Relaxed structures from a DFT study of gaseous GeMe(NH2); name: amido(methyl)germanium

They can include metastable forms and fragments. An ion may have rearranged or come apart. Learned potentials proposed many of the starting structures.

The neutral form of GeMe(NH2) (1 C, 1 Ge, 5 H and 1 N atoms, singlet), relaxed in ωB97X-D3(BJ):
8
pbc="F F F"
Ge 0.744 0.96 0.555
C 0.298 0.126 -1.202
H -0.762 -0.132 -1.279
H 0.88 -0.797 -1.304
H 0.566 0.78 -2.035
N -0.355 -0.097 1.544
H -0.956 -0.818 1.174
H -0.415 -0.021 2.547

The cation of GeMe(NH2) (1 C, 1 Ge, 5 H and 1 N atoms, charge +1, doublet), relaxed in ωB97X-D3(BJ):
8
pbc="F F F"
Ge 0.469 0.803 0.449
C 0.367 0.064 -1.362
H -0.695 0.061 -1.622
H 0.766 -0.952 -1.292
H 0.946 0.673 -2.052
N -0.427 -0.039 1.696
H -0.983 -0.867 1.52
H -0.442 0.257 2.663

The anion of GeMe(NH2) (1 C, 1 Ge, 5 H and 1 N atoms, charge -1, doublet), relaxed in ωB97X-D3(BJ):
8
pbc="F F F"
Ge 0.807 0.892 0.683
C 0.169 0.369 -1.188
H -0.905 0.57 -1.289
H 0.334 -0.699 -1.382
H 0.703 0.939 -1.957
N -0.448 -0.329 1.548
H -0.175 -0.514 2.508
H -0.486 -1.228 1.077
